Relaxed structures from a DFT study of interstitial Cl in Zn2SnO4 (P4122)

They can include metastable forms and reference structures, such as a clean host or a free molecule. Learned potentials proposed many of the starting structures, and made any amorphous part.

A periodic cell (ClO64Sn16Zn32, charge +3), relaxed in HSE06:
113
Lattice="6.133 6.133 -8.6148 6.133 -6.133 -8.6148 -6.133 6.133 -8.6148" pbc="T T T"
Zn 4.766 6.137 -23.747
O 4.51 3.234 -21.675
Zn 6.226 4.679 -21.671
O 7.75 3.159 -21.466
O 4.521 6.048 -21.455
O 2.829 4.671 -19.709
O 6.327 4.588 -19.572
Zn 4.662 5.431 -19.533
Sn 7.6 3.047 -19.387
O 6.186 1.599 -19.288
O 9.06 1.577 -19.274
O 2.979 1.651 -19.227
O 2.951 7.696 -19.244
Cl 3.787 4.471 -17.368
O 4.579 5.867 -17.429
O 1.499 0.041 -17.263
O 7.711 0.062 -17.278
O 7.701 2.925 -17.312
O 1.708 2.988 -17.313
O 1.552 9.077 -17.306
O 4.558 0.128 -17.176
O 10.68 0.074 -17.194
Sn 2.971 1.343 -17.199
Zn 6.197 1.339 -17.217
Sn 9.193 1.442 -17.228
O 1.647 6.159 -17.242
Sn 2.976 7.65 -17.19
O 4.71 3.274 -16.979
Zn 7.636 4.569 -16.123
Zn 1.537 10.693 -16.129
Zn 1.498 4.587 -15.999
O 3.223 1.632 -15.196
O 6.046 1.596 -15.165
O 9.35 1.568 -15.161
O 3.257 7.615 -15.171
Zn 4.787 -0.022 -15.073
O -0.086 1.589 -15.128
Sn -1.472 3.082 -15.074
O -0.051 7.679 -15.138
Sn -1.431 9.16 -15.102
O -0.099 10.694 -15.051
O -0.112 4.571 -14.974
Zn -1.419 6.136 -15.041
O 6.021 4.584 -14.914
Sn 4.706 3.039 -14.826
O 3.211 4.536 -14.816
Zn 4.755 6.168 -14.785
Zn 1.53 1.565 -13.987
Zn 7.695 1.59 -14.026
Zn 1.54 7.637 -13.968
Sn 9.081 -1.453 -13.116
O 4.561 -2.951 -13.025
O 4.558 -0.081 -13
O 7.628 -0.062 -12.999
O -1.596 3.255 -13.016
O 7.67 -2.968 -12.873
Sn 3.078 -1.466 -12.942
Zn 6.098 -1.415 -12.919
O 1.603 -0.084 -12.936
Zn -0.031 4.766 -12.882
O -1.595 6.085 -12.943
O 1.558 3.178 -12.787
O 4.537 3.172 -12.84
O 7.719 3.199 -12.803
Sn 3.038 4.678 -12.787
Zn 6.132 4.756 -12.818
O 1.549 6.047 -12.812
O 4.542 6.048 -12.807
Zn -1.572 1.731 -11.871
Zn 4.569 1.474 -11.772
Zn -1.546 7.732 -11.849
O 2.958 -1.61 -10.881
Zn 7.494 0.007 -10.866
Sn 7.602 -3.052 -10.793
O 6.213 -1.584 -10.821
Zn 1.497 -0.013 -10.795
Sn 1.403 3.026 -10.751
Sn 7.557 3.061 -10.758
O -3.22 4.541 -10.834
O 0.04 4.524 -10.777
O 2.878 4.512 -10.771
O 6.196 4.545 -10.769
O 6.236 -4.534 -10.673
O 0.016 1.5 -10.674
O 2.898 1.538 -10.658
O 6.226 1.536 -10.689
Zn 1.342 6.12 -10.735
Zn 4.586 -1.58 -9.694
Zn -1.579 4.579 -9.693
Zn 4.557 4.552 -9.654
O 1.581 2.892 -8.699
Zn 6.076 -4.734 -8.625
O 4.563 0.031 -8.554
O 1.543 0.059 -8.646
Zn 6.119 1.308 -8.616
Sn 3.077 1.396 -8.602
Zn 0.103 1.46 -8.551
O 4.552 -3.21 -8.513
O -1.57 2.82 -8.524
O 4.549 2.88 -8.531
Zn 1.545 4.561 -7.591
O 3.2 1.564 -6.55
O -0.091 1.515 -6.525
Sn -1.429 3.045 -6.452
O -0.076 4.531 -6.462
O 3.229 4.556 -6.483
O -2.92 4.504 -6.4
O 3.165 -1.586 -6.348
Zn 1.563 1.519 -5.385
Sn 3.045 -1.412 -4.291
O 1.553 -0.056 -4.204
Zn -1.549 1.593 -3.154
Zn 1.339 -0.008 -2.137

A periodic cell (ClO64Sn16Zn32, charge +2, net moment 1 μB), relaxed in HSE06:
113
Lattice="6.133 6.133 -8.6148 6.133 -6.133 -8.6148 -6.133 6.133 -8.6148" pbc="T T T"
Zn 4.762 6.156 -23.644
O 4.564 3.183 -21.632
O 4.56 6.048 -21.578
Sn 3.101 4.652 -21.545
Zn 6.117 4.745 -21.528
O 7.659 3.12 -21.445
Zn 4.568 7.675 -20.47
O 2.953 4.49 -19.481
Sn 7.56 3.059 -19.365
O 6.22 4.562 -19.443
Zn 1.538 6.019 -19.364
O 2.917 1.555 -19.279
O 6.176 1.592 -19.314
O 9.044 1.57 -19.268
O 2.882 7.667 -19.302
Zn 4.605 4.544 -18.3
O 1.557 0.062 -17.279
O 7.716 0.073 -17.285
O 1.577 2.917 -17.317
O 7.699 2.938 -17.312
O 1.55 6.171 -17.314
O 1.59 9.045 -17.314
O 4.56 0.064 -17.234
Zn 0.014 1.433 -17.186
Sn 3.055 1.426 -17.223
Zn 6.132 1.415 -17.233
Sn 9.182 1.477 -17.197
O 4.535 6.175 -17.192
Zn -0.004 7.458 -17.165
Sn 3.05 7.539 -17.229
O 10.703 0.154 -17.095
O 4.54 2.906 -17.127
Zn 1.541 10.705 -16.159
Zn 1.528 4.553 -16.148
Zn 7.674 4.573 -16.142
Zn 4.807 -0.081 -15.271
O 3.22 1.545 -15.155
O 3.174 7.683 -15.178
O 6.047 1.535 -15.11
O -0.066 1.594 -15.089
O 9.323 1.6 -15.142
Sn 4.682 3.037 -15.068
Sn -1.448 3.073 -15.058
Zn -1.425 6.117 -15.066
Zn 4.736 6.093 -15.101
O -0.095 7.686 -15.136
Sn -1.441 9.193 -15.077
O 3.178 4.527 -15.001
O 6.043 4.531 -15.033
O -0.086 4.571 -15.012
O -0.074 10.685 -15.025
Zn 7.684 1.522 -13.977
Zn 1.569 1.556 -13.976
Zn 1.519 7.64 -14.018
O 4.586 -0.259 -13.193
O 4.551 -2.968 -13.044
Zn 6.268 -1.692 -13.04
Sn 2.972 -1.604 -12.976
O -1.599 3.203 -12.992
O 4.549 3.322 -13.017
Sn 3.018 4.741 -12.962
Zn 6.113 4.782 -12.953
O -1.598 6.05 -12.963
O 4.524 6.089 -12.99
O 7.699 -0.157 -12.872
O 1.62 -0.114 -12.891
Zn -0.032 4.739 -12.915
O 7.766 -3.017 -12.83
O 1.579 3.216 -12.807
O 7.704 3.177 -12.792
O 1.533 6.069 -12.82
Cl 5.202 0.725 -12.077
Zn -1.571 7.67 -11.841
Zn 4.558 7.662 -11.82
Zn 4.406 2.766 -11.136
O 2.952 -1.621 -10.923
O 6.221 -1.594 -10.871
O 3.073 4.403 -10.869
O -3.207 4.559 -10.85
Sn 7.579 -3.112 -10.76
Zn 1.411 -0.005 -10.796
O 6.141 4.494 -10.787
O 0.083 4.586 -10.803
O 6.189 -4.578 -10.704
O 0.052 1.55 -10.735
Sn 1.38 3.065 -10.745
Sn 7.632 3.091 -10.74
Zn 1.334 6.175 -10.746
O 2.87 1.627 -10.616
O 6.116 1.709 -10.604
Zn 4.583 -1.553 -9.7
Zn -1.557 4.556 -9.701
Zn 4.617 4.722 -9.503
O 1.553 0.041 -8.681
O 1.534 2.921 -8.686
O 4.53 0.073 -8.571
Zn -0.023 1.331 -8.643
Sn 3.013 1.423 -8.573
O -1.606 2.895 -8.555
O 4.539 -3.18 -8.506
O 4.507 2.944 -8.534
Zn 1.583 4.567 -7.562
O -0.082 1.523 -6.529
O 3.196 1.574 -6.541
Sn -1.45 3 -6.507
O -0.065 4.487 -6.451
O 3.184 -1.585 -6.356
O -2.919 4.506 -6.391
O 3.208 4.532 -6.37
Zn 1.543 1.486 -5.403
Sn 3.049 -1.452 -4.309
O 1.543 -0.1 -4.231
Zn 1.359 -0.008 -2.14

A periodic cell (ClO64Sn16Zn32, charge +1), relaxed in HSE06:
113
Lattice="6.133 6.133 -8.6148 6.133 -6.133 -8.6148 -6.133 6.133 -8.6148" pbc="T T T"
Zn 4.79 6.134 -23.739
O 6.093 4.579 -23.596
O 4.388 6.112 -21.758
O 4.585 3.242 -21.603
Zn 6.203 4.687 -21.524
O 7.765 3.183 -21.432
Zn 3.48 7.823 -21.086
O 2.947 4.557 -19.504
Sn 7.613 3.034 -19.376
O 6.294 4.544 -19.412
O 2.93 1.597 -19.296
O 6.219 1.569 -19.332
O 9.087 1.57 -19.28
O 2.768 7.718 -19.267
Zn 4.611 4.593 -18.335
O 1.565 0.085 -17.277
O 7.712 0.078 -17.271
Zn 6.115 1.377 -17.261
O 1.588 2.947 -17.324
O 7.731 2.923 -17.318
O 1.591 6.219 -17.257
O 1.591 9.088 -17.291
O 4.544 0.07 -17.201
O 10.708 0.094 -17.157
Zn 0.015 1.421 -17.223
Sn 3.062 1.448 -17.231
Sn 9.202 1.444 -17.219
O 4.533 2.945 -17.152
O 4.578 6.207 -17.173
Zn 0.036 7.534 -17.189
Sn 3.086 7.583 -17.235
Zn 1.557 4.591 -16.151
Zn 7.701 4.547 -16.127
O 3.181 1.598 -15.17
O 5.996 1.567 -15.185
O 9.311 1.643 -15.163
O 3.223 7.719 -15.17
Zn 4.706 -0.011 -15.101
O -0.074 1.607 -15.116
Sn -1.433 3.118 -15.107
Sn 4.661 3.081 -15.097
Zn 4.708 6.132 -15.062
O -0.044 7.723 -15.093
Sn -1.404 9.214 -15.051
O 3.221 -1.583 -14.984
O 6.064 -1.563 -15.024
O -0.045 4.577 -14.998
O 3.193 4.559 -14.976
O 6.058 4.552 -15.013
Zn -1.34 6.153 -15.035
Zn 7.567 1.526 -14.13
Zn 1.541 1.542 -13.963
Zn 1.587 7.67 -13.987
O -1.636 3.276 -13.073
O 4.576 -2.934 -13.023
Sn 9.163 -1.484 -12.951
O 4.583 -0.067 -12.981
O 4.563 3.218 -13.028
O 4.545 6.08 -12.98
Sn 3.113 -1.46 -12.926
Zn 6.137 -1.37 -12.928
O 7.727 -0.027 -12.887
Zn 0.001 4.718 -12.88
Sn 3.071 4.699 -12.923
Zn 6.1 4.782 -12.935
O 1.573 6.045 -12.855
O -1.556 6.078 -12.941
O 7.702 -2.934 -12.83
O 1.637 -0.103 -12.837
O 7.848 3.083 -12.805
O 1.619 3.184 -12.755
Zn 4.594 1.562 -11.863
Zn -1.542 7.704 -11.83
Cl -0.636 0.934 -11.605
O 3.009 -1.627 -10.854
O -3.222 4.557 -10.869
O 6.19 4.604 -10.852
Sn 7.588 -3.048 -10.76
O 6.225 -1.554 -10.828
O 0.115 4.535 -10.789
O 3.007 4.606 -10.847
Zn 1.389 6.148 -10.768
O 6.219 -4.54 -10.714
Zn 1.657 -0.102 -10.663
Zn 7.468 0.022 -10.737
O 6.159 1.608 -10.689
Sn 7.512 3.11 -10.72
Sn 1.588 3.153 -10.69
O 2.994 1.595 -10.632
O 0.3 1.606 -10.396
Zn 4.63 -1.538 -9.664
Zn -1.555 4.563 -9.704
Zn 4.617 4.602 -9.651
O 1.673 2.945 -8.654
O 1.662 0.055 -8.606
Sn 3.136 1.452 -8.562
O 4.558 -3.195 -8.529
O 4.613 0.079 -8.533
O -1.579 2.926 -8.522
O 4.6 2.953 -8.491
Zn 0.077 1.299 -8.427
Zn -4.559 4.598 -7.525
Zn 1.562 4.593 -7.524
O -0.065 1.57 -6.462
O 3.247 1.593 -6.509
Sn -1.431 3.073 -6.47
O 3.207 -1.532 -6.381
O 3.203 4.509 -6.38
Zn 1.58 1.559 -5.375
Sn 3.059 -1.384 -4.32
O 1.544 -0.077 -4.264
Zn -1.533 1.562 -3.226
Zn 1.398 0.026 -2.147

A periodic cell (ClO64Sn16Zn32, net moment 1 μB), relaxed in HSE06:
113
Lattice="6.133 6.133 -8.6148 6.133 -6.133 -8.6148 -6.133 6.133 -8.6148" pbc="T T T"
Zn 4.753 6.136 -23.688
O 4.543 3.184 -21.646
O 4.532 6.04 -21.57
O 7.682 3.188 -21.458
Sn 3.061 4.651 -21.523
Zn 6.099 4.74 -21.529
Zn 4.566 7.677 -20.463
O 2.917 4.518 -19.471
O 6.228 1.577 -19.389
Sn 7.599 3.09 -19.4
O 6.186 4.544 -19.42
O 2.929 1.58 -19.282
O 9.081 1.567 -19.348
O 2.908 7.723 -19.301
Zn 4.553 4.558 -18.284
Zn 6.05 0.808 -17.63
O 8.206 3.244 -17.51
O 1.554 0.075 -17.292
Sn 9.264 1.467 -17.268
O 1.534 2.928 -17.338
O 1.538 6.205 -17.295
O 1.564 9.063 -17.334
O 10.715 0.063 -17.202
Zn 0.002 1.386 -17.226
Sn 3.016 1.47 -17.213
O 4.529 6.209 -17.19
Sn 3.034 7.565 -17.245
O 4.438 -0.013 -17.144
O 4.401 2.97 -17.081
Zn 1.508 4.572 -16.177
Zn 1.515 10.715 -16.176
Cl 6.838 2.091 -15.939
O 9.43 1.538 -15.164
O 3.134 1.573 -15.158
O -0.101 7.699 -15.154
O 3.181 7.729 -15.191
O 6.031 -1.535 -15.06
O -0.056 1.565 -15.1
Sn -1.42 3.058 -15.074
Zn -1.417 6.126 -15.097
Zn 4.711 6.156 -15.084
Sn -1.461 9.194 -15.099
O 9.321 -1.6 -14.973
Zn 4.619 -0.026 -15.021
Sn 4.595 3.083 -15.03
O -0.092 4.577 -15.02
O 3.127 4.563 -14.984
O 5.985 4.596 -15.005
O -0.095 10.684 -15.032
O 5.679 1.469 -14.221
Zn 1.516 1.559 -13.952
Zn 1.526 7.703 -14.042
Zn 7.804 1.515 -13.816
O 4.53 -2.937 -13.054
Sn 3.015 -1.468 -12.955
O -1.6 3.205 -13.007
O 4.446 3.288 -12.961
O -1.599 6.061 -12.973
O 4.512 6.087 -12.997
Zn 6.088 -1.386 -12.915
O 1.524 -0.09 -12.882
O 4.486 -0.147 -12.882
Sn 3.013 4.722 -12.941
Zn -0.037 4.753 -12.91
Zn 6.083 4.773 -12.921
O 1.529 6.082 -12.913
O 7.704 -2.949 -12.838
O 7.708 -0.131 -12.834
O 1.522 3.232 -12.818
O 7.724 3.207 -12.818
Zn 4.56 1.561 -11.894
Zn -1.589 7.69 -11.875
O 2.923 -1.542 -10.935
O -3.233 4.55 -10.87
O 2.915 4.556 -10.883
Zn 1.547 6.145 -10.881
O 6.207 -4.578 -10.756
Sn 7.548 -3.074 -10.78
O 6.177 -1.591 -10.821
Zn 1.376 0.008 -10.785
Zn 7.479 -0.025 -10.757
Sn 1.414 3.091 -10.764
Sn 7.544 3.065 -10.77
O 0.057 4.615 -10.784
O 6.189 4.562 -10.836
O 0.053 1.589 -10.725
O 2.898 1.608 -10.692
O 6.183 1.57 -10.739
Zn 4.518 -1.585 -9.7
Zn -1.621 4.481 -9.734
Zn 4.561 4.58 -9.711
O 1.707 6.11 -8.785
O 1.54 0.105 -8.675
O 1.565 2.937 -8.714
O 4.522 0.066 -8.585
Zn -0.029 1.383 -8.631
Zn 6.094 1.375 -8.641
Sn 3.046 1.451 -8.64
O 4.675 -3.231 -8.52
O -1.609 2.91 -8.533
O 4.526 2.932 -8.54
Zn 1.545 -1.487 -7.522
Zn 1.568 4.557 -7.536
O 3.183 1.582 -6.574
O -0.088 1.587 -6.529
Sn -1.449 3.077 -6.481
O 3.199 -1.595 -6.365
O -2.966 4.539 -6.391
Zn 1.534 1.549 -5.397
Sn 3.046 -1.443 -4.317
O 1.554 -0.08 -4.275
Zn -1.535 1.567 -3.273
Zn 1.375 -0.003 -2.163

A periodic cell (ClO64Sn16Zn32, charge -1), relaxed in HSE06:
113
Lattice="6.133 6.133 -8.6148 6.133 -6.133 -8.6148 -6.133 6.133 -8.6148" pbc="T T T"
Zn 4.764 6.148 -23.659
O 6.072 4.569 -23.626
O 4.535 3.192 -21.624
O 4.565 6.051 -21.579
O 7.742 3.202 -21.459
Sn 3.067 4.702 -21.533
Zn 6.164 4.783 -21.542
Zn 4.573 7.535 -20.226
O 2.898 4.511 -19.497
O 6.265 4.553 -19.473
O 6.226 1.58 -19.358
Sn 7.603 3.063 -19.404
O 2.722 7.778 -19.373
O 2.908 1.57 -19.321
O 9.076 1.579 -19.281
Zn 4.594 4.597 -18.414
O 4.559 6.575 -18.358
O 4.571 0.048 -17.251
O 1.555 0.056 -17.295
O 7.721 0.074 -17.281
Sn 3.068 1.399 -17.257
Zn 6.128 1.366 -17.251
O 1.568 2.892 -17.334
O 7.728 2.924 -17.342
O 1.549 6.189 -17.29
Sn 3.084 7.545 -17.312
O 1.569 9.071 -17.298
Zn 0.009 1.391 -17.203
Sn 9.202 1.446 -17.209
O 4.556 2.881 -17.173
Zn -0.005 7.501 -17.203
O 10.696 0.083 -17.145
Zn 7.733 4.527 -16.163
Zn 1.499 4.55 -16.157
Cl 4.226 5.58 -16.103
O 3.093 7.927 -15.266
O 3.253 1.414 -15.208
O 9.32 1.581 -15.15
Zn 4.749 -0.026 -15.106
O 6.052 1.537 -15.145
O -0.059 1.583 -15.104
Sn 4.654 3.019 -15.094
O -0.086 7.7 -15.113
Sn -1.423 9.211 -15.065
O 9.337 -1.59 -14.972
O 3.226 -1.55 -14.996
Sn -1.451 3.047 -15.015
O -0.114 4.561 -15.001
Zn -1.388 6.124 -15.044
O 6.253 4.314 -14.862
O 2.812 3.932 -14.823
Zn 5.669 6.178 -14.502
Zn 1.616 1.639 -14.011
Zn 7.656 1.563 -13.989
Zn 1.577 7.703 -14.044
O 4.553 -2.968 -13.047
O 4.584 -0.1 -12.952
O 4.53 3.147 -12.998
O -1.629 3.189 -12.966
Sn 3.024 4.658 -12.968
Sn 3.084 -1.448 -12.943
Zn 6.13 -1.411 -12.946
O 1.618 -0.059 -12.905
O 7.689 -0.084 -12.889
Zn -0.027 4.708 -12.883
O -1.61 6.045 -12.947
O 4.576 5.991 -12.893
O 1.583 6.072 -12.909
O 7.704 -2.91 -12.824
O 7.683 3.184 -12.78
Zn 6.073 4.449 -12.759
O 1.535 3.21 -12.75
Zn 4.557 1.5 -11.818
Zn -1.548 7.677 -11.841
Zn 4.563 7.688 -11.83
O 2.955 -1.588 -10.871
O -3.258 4.596 -10.859
O 2.965 4.592 -10.877
Sn 7.559 -3.064 -10.76
O 6.191 -1.575 -10.814
Zn 1.436 0.024 -10.813
Zn 7.464 0.035 -10.797
O 0.257 1.629 -10.827
O 0.1 4.6 -10.797
O 6.167 4.586 -10.757
Zn 1.405 6.154 -10.795
O 6.19 -4.556 -10.726
O 6.13 1.595 -10.673
Sn 1.51 3.127 -10.728
Sn 7.512 3.096 -10.702
O 2.973 1.587 -10.629
Zn 4.579 -1.558 -9.672
Zn -1.559 4.573 -9.744
Zn 4.54 4.587 -9.638
Zn -0.057 1.351 -8.775
O 1.623 2.955 -8.686
O 1.54 0.067 -8.626
Sn 3.054 1.434 -8.587
O -1.55 2.924 -8.574
O 4.545 -3.202 -8.488
O 4.537 0.057 -8.535
O 4.542 2.938 -8.495
Zn -4.556 4.573 -7.526
Zn 1.549 4.587 -7.524
O 0.076 1.706 -6.552
O 3.243 1.576 -6.536
Sn -1.462 3.06 -6.514
O 3.2 -1.596 -6.351
O -0.087 4.555 -6.429
Zn 1.705 1.644 -5.338
Sn 3.022 -1.462 -4.299
O 1.492 -0.077 -4.327
Zn 1.362 0.021 -2.183

A periodic cell (ClO64Sn16Zn32, charge +3), relaxed in DD-RSH-CAM:
113
Lattice="6.133 6.133 -8.6148 6.133 -6.133 -8.6148 -6.133 6.133 -8.6148" pbc="T T T"
Zn 4.749 6.135 -23.755
O 4.501 3.229 -21.679
Zn 6.231 4.673 -21.67
O 7.758 3.163 -21.459
O 4.519 6.028 -21.429
O 2.825 4.655 -19.7
O 6.337 4.589 -19.579
Zn 4.663 5.399 -19.529
Sn 7.604 3.054 -19.389
O 6.206 1.605 -19.295
O 9.059 1.593 -19.263
O 2.971 1.656 -19.214
O 2.957 7.7 -19.229
Cl 3.8 4.471 -17.375
O 4.571 5.849 -17.412
O 1.502 0.049 -17.266
O 7.72 0.08 -17.279
O 7.709 2.927 -17.326
O 1.7 2.972 -17.321
O 1.555 9.08 -17.316
O 4.55 0.148 -17.181
O 10.677 0.093 -17.196
Sn 2.964 1.345 -17.197
Zn 6.201 1.346 -17.22
Sn 9.196 1.456 -17.225
O 1.647 6.188 -17.239
Sn 2.968 7.665 -17.186
O 4.693 3.282 -16.959
Zn 7.634 4.577 -16.122
Zn 1.523 10.699 -16.126
Zn 1.493 4.592 -16.013
O 3.225 1.642 -15.211
O 6.027 1.606 -15.164
O 9.348 1.576 -15.171
O 3.257 7.624 -15.186
Zn 4.773 -0.019 -15.075
O -0.103 1.588 -15.121
Sn -1.478 3.077 -15.076
O -0.072 7.691 -15.131
Sn -1.445 9.164 -15.098
O -0.124 4.561 -14.983
Zn -1.426 6.133 -15.045
O -0.118 10.687 -15.044
O 6.01 4.572 -14.903
Sn 4.698 3.04 -14.827
O 3.217 4.526 -14.818
Zn 4.752 6.167 -14.783
Zn 1.524 1.559 -13.984
Zn 7.69 1.578 -14.027
Zn 1.531 7.635 -13.964
Sn 9.086 -1.463 -13.101
O 4.556 -2.951 -13.038
O 4.553 -0.095 -13.001
O 7.639 -0.082 -12.996
O -1.601 3.254 -13.028
O 7.676 -2.966 -12.863
Sn 3.081 -1.473 -12.944
Zn 6.099 -1.422 -12.923
O 1.613 -0.1 -12.936
O 4.53 3.172 -12.854
Zn -0.029 4.754 -12.888
O -1.601 6.066 -12.945
O 1.569 3.18 -12.777
O 7.729 3.195 -12.794
Sn 3.037 4.676 -12.797
Zn 6.135 4.744 -12.817
O 1.554 6.032 -12.816
O 4.538 6.032 -12.814
Zn -1.563 1.733 -11.87
Zn 4.575 1.473 -11.773
Zn -1.545 7.717 -11.843
O 2.957 -1.611 -10.896
Zn 7.501 0.002 -10.859
Sn 7.596 -3.054 -10.794
O 6.224 -1.589 -10.823
Zn 1.502 -0.011 -10.79
Sn 7.566 3.059 -10.763
O -3.216 4.528 -10.845
O 0.061 4.519 -10.78
O 2.88 4.508 -10.79
O 6.214 4.536 -10.773
O 6.247 -4.534 -10.68
O 0.031 1.51 -10.675
O 6.244 1.543 -10.69
Sn 1.416 3.026 -10.75
Zn 1.362 6.122 -10.739
O 2.899 1.544 -10.646
Zn 4.588 -1.573 -9.694
Zn -1.567 4.589 -9.702
Zn 4.562 4.561 -9.659
O 1.591 2.901 -8.707
Zn 6.077 -4.72 -8.627
O 4.553 0.05 -8.557
O 1.556 0.079 -8.64
Zn 6.109 1.329 -8.615
Sn 3.077 1.407 -8.6
O 4.545 -3.207 -8.505
Zn 0.118 1.483 -8.549
O -1.576 2.81 -8.516
O 4.54 2.887 -8.518
Zn 1.544 4.574 -7.586
O 3.2 1.574 -6.559
O -0.106 1.523 -6.524
Sn -1.437 3.044 -6.454
O -0.096 4.526 -6.466
O 3.226 4.556 -6.456
O -2.921 4.495 -6.393
O 3.17 -1.595 -6.338
Zn 1.56 1.515 -5.381
Sn 3.048 -1.424 -4.295
O 1.563 -0.075 -4.207
Zn -1.549 1.583 -3.157
Zn 1.346 -0.01 -2.143

A periodic cell (ClO64Sn16Zn32, charge +2, net moment 1 μB), relaxed in DD-RSH-CAM:
113
Lattice="6.133 6.133 -8.6148 6.133 -6.133 -8.6148 -6.133 6.133 -8.6148" pbc="T T T"
Zn 4.752 6.154 -23.647
O 4.56 3.181 -21.646
O 4.561 6.023 -21.58
Sn 3.103 4.634 -21.544
Zn 6.13 4.729 -21.529
O 7.676 3.134 -21.433
Zn 4.574 7.665 -20.482
O 2.962 4.472 -19.492
Sn 7.574 3.065 -19.365
O 6.242 4.561 -19.441
Zn 1.554 5.979 -19.367
Sn 1.537 9.239 -19.364
O 2.924 1.553 -19.265
O 6.195 1.602 -19.312
O 9.044 1.579 -19.255
O 2.867 7.668 -19.298
Zn 4.615 4.545 -18.301
O 1.57 0.068 -17.279
O 7.721 0.091 -17.28
O 1.584 2.901 -17.327
O 7.71 2.938 -17.324
O 1.554 6.185 -17.323
O 1.581 9.032 -17.339
O 4.559 0.079 -17.213
Zn 0.014 1.434 -17.186
Sn 3.061 1.43 -17.216
Zn 6.133 1.43 -17.227
Sn 9.182 1.483 -17.197
O 4.528 6.194 -17.203
Sn 3.047 7.543 -17.236
O 10.696 0.161 -17.1
O 4.535 2.905 -17.117
Zn 0.003 7.447 -17.115
Zn 1.52 4.547 -16.156
Zn 1.539 10.708 -16.151
Zn 7.668 4.579 -16.15
Zn 4.809 -0.077 -15.242
O 3.219 1.563 -15.164
O 9.322 1.605 -15.151
O 3.166 7.695 -15.201
O -0.08 1.595 -15.086
O 6.03 1.551 -15.108
Sn 4.669 3.049 -15.07
Sn -1.456 3.069 -15.059
Zn -1.442 6.114 -15.062
Zn 4.723 6.099 -15.107
O -0.112 7.691 -15.117
Sn -1.454 9.192 -15.078
O 3.169 4.539 -15.007
O 6.028 4.536 -15.045
O -0.104 4.563 -15.016
O -0.09 10.674 -15.029
Zn 7.673 1.509 -13.974
Zn 1.569 1.553 -13.974
Zn 1.52 7.652 -14.008
O 4.666 -0.34 -13.164
Zn 6.269 -1.696 -13.026
Sn 2.999 -1.607 -12.964
O -1.608 3.205 -13.006
O 4.527 3.378 -13.05
Sn 3.01 4.76 -12.98
Zn 6.104 4.777 -12.963
O -1.606 6.035 -12.963
O 4.515 6.092 -12.998
O 7.723 -0.177 -12.864
O 1.642 -0.131 -12.888
Zn -0.031 4.731 -12.917
O 7.771 -3.021 -12.821
O 1.584 3.229 -12.795
O 7.719 3.175 -12.779
O 1.53 6.067 -12.823
Cl 5.137 0.747 -12.087
Zn -1.56 7.667 -11.839
Zn 4.564 7.661 -11.821
Zn 4.345 2.788 -11.203
O 2.96 -1.627 -10.923
O 3.066 4.405 -10.885
O -3.196 4.564 -10.86
Sn 7.594 -3.13 -10.762
O 6.256 -1.628 -10.85
Zn 1.421 0.002 -10.795
O 6.145 4.445 -10.785
O 0.092 4.592 -10.801
O 6.209 -4.592 -10.705
O 0.056 1.562 -10.736
Sn 1.371 3.074 -10.742
Zn 1.344 6.182 -10.744
O 2.847 1.653 -10.598
O 6.088 1.74 -10.579
Zn 4.602 -1.55 -9.7
Zn -1.543 4.573 -9.686
Zn 4.615 4.716 -9.502
O 1.561 0.063 -8.68
O 1.542 2.926 -8.696
O 4.526 0.089 -8.566
Zn -0.022 1.347 -8.643
Sn 3.016 1.437 -8.577
O 4.532 -3.185 -8.494
O -1.627 2.895 -8.546
O 4.517 2.932 -8.53
Zn 1.571 4.57 -7.56
O 3.196 1.58 -6.554
O -0.101 1.528 -6.536
Sn -1.46 3.001 -6.505
O -0.077 4.47 -6.459
O -2.917 4.502 -6.374
O 3.211 4.523 -6.361
O 3.184 -1.593 -6.347
Zn 1.533 1.485 -5.406
O -1.597 3.138 -4.448
Sn 3.049 -1.46 -4.313
O 1.547 -0.121 -4.232
Zn 1.375 -0.011 -2.14
